Relaxed structures: I-4 Ni3P(110) on Pm-3m TmMg(110)

3 cells of Ni3P(110) on 4 of TmMg(110), with [1-11] along [1-11]; the film is strained by −0.1% and −2.5% in the plane and +1.5% along its normal. The learned potential PET-MAD placed the film on the substrate, for up to three pairs of terminations. DFT then relaxed up to 6 Å on each side of the interface, with the rest of the substrate held and the rest of the film rigid, and the same atoms of each slab alone.

The interface (20 Mg, 72 Ni, 24 P and 20 Tm atoms), relaxed in r2SCAN+rVV10:
136
Lattice="3.7361 5.2836 0 -11.2083 5.2836 0 0 0 38.4" pbc="T T F"
Mg -1.869 2.632 7.213
Mg -9.342 7.916 7.213
Mg -5.606 7.916 7.213
Mg -1.869 7.916 7.213
Tm -7.473 5.273 7.364
Tm -3.737 5.273 7.364
Tm -0.001 5.273 7.364
Tm -7.473 10.557 7.364
Tm -3.741 2.64 9.907
Tm -0.005 2.64 9.907
Tm -7.477 7.924 9.907
Tm -3.741 7.924 9.907
Mg -9.34 5.284 9.989
Mg -5.604 5.284 9.989
Mg -1.868 5.284 9.989
Mg 1.868 5.284 9.989
Tm 0 0 12.645
Mg -5.604 2.642 12.645
Mg -1.868 2.642 12.645
Mg 1.868 2.642 12.645
Tm -7.472 5.284 12.645
Tm -3.736 5.284 12.645
Tm 0 5.284 12.645
Mg -5.604 7.925 12.645
Tm -0.036 2.699 15.211
Mg -1.922 5.29 15.181
Tm -3.718 7.875 15.238
Tm -3.705 2.628 15.272
Mg 1.93 5.315 15.279
Tm -7.436 7.95 15.318
Mg -5.619 5.255 15.414
Mg -9.329 5.324 15.519
Tm -0.136 5.221 17.735
Mg 1.392 2.133 17.937
Tm -3.559 5.563 18.036
Mg -4.904 8.819 17.987
Mg -1.95 2.492 18.096
Mg -5.314 2.889 18.085
Tm 3.306 4.732 18.272
Tm -6.855 6.278 18.505
Ni -9.448 5.726 19.923
Ni -0.767 3.946 20.011
Ni 0.591 6.148 20.042
Ni -3.319 7.629 19.953
Ni -5.636 4.461 20.113
P -1.583 6.116 20.136
Ni -8.185 7.973 20.112
Ni -0.701 1.275 20.288
Ni -5.774 8.298 20.341
Ni -3.198 4.618 20.45
P 0.962 2.61 20.513
P -7.766 4.385 20.468
P -4.831 6.3 20.849
P -2.351 2.67 20.959
P -7.312 9.818 20.987
Ni -4.562 2.598 21.23
Ni 1.709 4.497 21.286
Ni -7.005 6.237 21.363
Ni -2.875 6.449 22.098
Ni -0.412 2.906 22.241
Ni -9.1 4.702 22.209
Ni -0.659 5.34 22.184
Ni -6.824 3.575 22.32
Ni -9.323 7.097 22.362
Ni -2.491 1.369 22.728
Ni -4.917 4.937 22.665
Ni -7.424 8.451 22.723
Ni -0.26 0.38 22.824
Ni -2.734 3.865 22.816
Ni -5.199 7.414 22.785
Ni -4.865 2.439 23.632
Ni 1.352 4.208 23.668
Ni -7.355 5.961 23.721
P -1.92 5.665 23.937
P 0.552 2.159 24.039
P -8.148 3.9 24.015
P -2.932 2.531 24.603
Ni -1.002 3.666 24.613
Ni -9.7 5.418 24.605
P -5.383 6.045 24.573
Ni -3.451 7.16 24.58
P -7.897 9.581 24.598
Ni -1.22 1.113 24.996
Ni -6.163 4.065 24.974
Ni -3.684 4.631 24.981
Ni 0.037 5.833 24.965
Ni -8.665 7.602 24.986
Ni -6.176 8.141 24.98
Ni 0.454 2.285 26.331
Ni -8.263 4.047 26.331
Ni -2.037 5.808 26.331
Ni -4.415 2.671 26.368
Ni 1.812 4.432 26.368
Ni -6.906 6.193 26.368
Ni -2.02 2.937 26.697
P -0.315 4.365 26.732
P -9.033 6.126 26.732
Ni -4.511 6.46 26.697
P -2.806 7.887 26.732
Ni -7.002 9.982 26.697
P -1.098 0.966 27.297
P -3.588 4.489 27.297
P -6.079 8.011 27.297
Ni -5.803 4.421 27.625
Ni 0.424 6.183 27.625
Ni -8.293 7.944 27.625
Ni -1.625 4.65 28.509
Ni -10.343 6.411 28.509
Ni -4.116 8.173 28.509
Ni 0.593 3.565 28.631
Ni -8.124 5.326 28.631
Ni -1.897 7.087 28.631
Ni -1.508 2.13 29.04
Ni -3.723 3.168 28.99
Ni 2.503 4.929 28.99
Ni -3.999 5.652 29.04
Ni -6.214 6.69 28.99
Ni -6.49 9.174 29.04
Ni -6.072 4.236 30.01
Ni 0.154 5.997 30.01
Ni -8.563 7.758 30.01
P -0.672 4.003 30.456
P -9.39 5.764 30.456
P -3.163 7.525 30.456
Ni 0.188 1.931 30.822
Ni -2.303 5.453 30.822
Ni -4.793 8.976 30.822
P -1.629 0.789 30.982
P -4.12 4.312 30.982
P -6.61 7.834 30.982
Ni -4.863 2.339 31.07
Ni 1.364 4.1 31.07
Ni -7.353 5.861 31.07
Ni -2.378 2.883 31.158
Ni -4.869 6.405 31.158
Ni -7.36 9.928 31.158

The strained slab of I-4 Ni3P(110) alone (72 Ni and 24 P atoms), relaxed in r2SCAN+rVV10:
96
Lattice="3.7361 5.2836 0 -11.2083 5.2836 0 0 0 24" pbc="T T F"
Ni -0.814 3.968 6.474
Ni -9.532 5.729 6.474
Ni -3.305 7.49 6.474
P 0.917 2.577 6.629
P -7.801 4.338 6.629
Ni -5.696 4.391 6.565
P -1.574 6.099 6.629
Ni 0.531 6.152 6.565
Ni -8.186 7.913 6.565
Ni -0.761 1.259 6.831
Ni -3.252 4.781 6.831
Ni -5.742 8.303 6.831
P -2.445 2.752 7.177
P -4.936 6.274 7.178
P -7.426 9.796 7.177
Ni -4.604 2.641 7.617
Ni 1.622 4.403 7.617
Ni -7.095 6.164 7.617
Ni -0.394 2.917 8.594
Ni -6.88 3.577 8.629
Ni -9.112 4.678 8.594
Ni -0.653 5.338 8.629
Ni -2.885 6.439 8.594
Ni -9.37 7.099 8.629
Ni -2.462 1.401 9.002
Ni -4.952 4.924 9.002
Ni -7.443 8.446 9.002
Ni -0.246 0.348 9.123
Ni -2.736 3.87 9.122
Ni -5.227 7.393 9.123
Ni -4.865 2.454 10.009
Ni 1.361 4.215 10.009
Ni -7.356 5.977 10.009
P 0.568 2.155 10.348
P -8.15 3.916 10.348
P -1.923 5.677 10.347
P -2.905 2.531 10.898
Ni -0.99 3.67 10.948
Ni -9.707 5.431 10.948
P -5.396 6.054 10.898
Ni -3.481 7.192 10.948
P -7.887 9.576 10.898
Ni -1.208 1.106 11.307
Ni -6.174 4.082 11.32
Ni -3.699 4.629 11.307
Ni 0.053 5.843 11.32
Ni -8.664 7.604 11.32
Ni -6.19 8.151 11.307
Ni 0.448 2.283 12.661
Ni -4.421 2.668 12.699
Ni -8.27 4.045 12.661
Ni 1.806 4.429 12.699
Ni -2.043 5.806 12.661
Ni -6.912 6.191 12.699
Ni -2.027 2.935 13.028
Ni -4.517 6.457 13.028
Ni -7.008 9.98 13.028
P -0.321 4.362 13.062
P -9.039 6.124 13.062
P -2.812 7.885 13.062
P -1.104 0.964 13.628
P -3.595 4.487 13.628
P -6.085 8.009 13.628
Ni -5.809 4.419 13.956
Ni 0.418 6.18 13.956
Ni -8.3 7.941 13.956
Ni -1.632 4.648 14.84
Ni -10.349 6.409 14.84
Ni -4.122 8.17 14.84
Ni 0.587 3.563 14.961
Ni -8.13 5.324 14.961
Ni -1.904 7.085 14.961
Ni -3.73 3.166 15.321
Ni 2.497 4.927 15.321
Ni -6.22 6.688 15.321
Ni -1.515 2.127 15.371
Ni -4.005 5.65 15.371
Ni -6.496 9.172 15.371
Ni -6.079 4.234 16.34
Ni 0.148 5.995 16.34
Ni -8.569 7.756 16.34
P -0.678 4 16.786
P -9.396 5.761 16.786
P -3.169 7.523 16.786
Ni 0.182 1.929 17.153
Ni -2.309 5.451 17.153
Ni -4.8 8.973 17.153
P -1.635 0.787 17.313
P -4.126 4.31 17.313
P -6.617 7.832 17.313
Ni -4.869 2.337 17.401
Ni 1.358 4.098 17.401
Ni -7.36 5.859 17.401
Ni -2.384 2.881 17.489
Ni -4.875 6.403 17.489
Ni -7.366 9.926 17.489
